Relaxed crystal structures

NaMnO2 (C2/m), relaxed in r2SCANh:
{"group": "C2/m", "cell": {"a": 5.656, "b": 2.847, "c": 5.76, "beta": 113.31}, "sites": [["Mn", "2a", 0, 0, 0], ["Na", "2d", 0, 0.5, 0.5], ["O", "4i", 0.2951, 0, 0.7947]]}

RbMnO2 (P21/c), relaxed in r2SCAN+U+rVV10:
{"group": "P2_1/c", "cell": {"a": 6.399, "b": 3.286, "c": 5.326, "beta": 103.59}, "sites": [["Mn", "2a", 0, 0, 0], ["Rb", "2d", 0.5, 0, 0.5], ["O", "4e", 0.1624, 0.4295, 0.2332]]}

NaMnO2 (P21/c), relaxed in r2SCAN+U+rVV10:
{"group": "P2_1/c", "cell": {"a": 5.485, "b": 3.13, "c": 5.086, "beta": 105.63}, "sites": [["Mn", "2a", 0, 0, 0], ["Na", "2d", 0.5, 0, 0.5], ["O", "4e", 0.2022, 0.4603, 0.2476]]}

SrMn2O4 (I41/a), relaxed in r2SCAN+U+rVV10:
{"group": "I4_1/a", "origin": 2, "cell": {"a": 5.959, "c": 9.793}, "sites": [["Sr", "4b", 0, 0.25, 0.625], ["Mn", "8c", 0, 0, 0], ["O", "16f", 0.1252, 0.9844, 0.1779]]}

SrMn2O4 (I41/a), relaxed in r2SCAN:
{"group": "I4_1/a", "origin": 2, "cell": {"a": 5.971, "c": 9.781}, "sites": [["Sr", "4b", 0, 0.25, 0.625], ["Mn", "8c", 0, 0, 0], ["O", "16f", 0.1294, 0.9858, 0.1761]]}
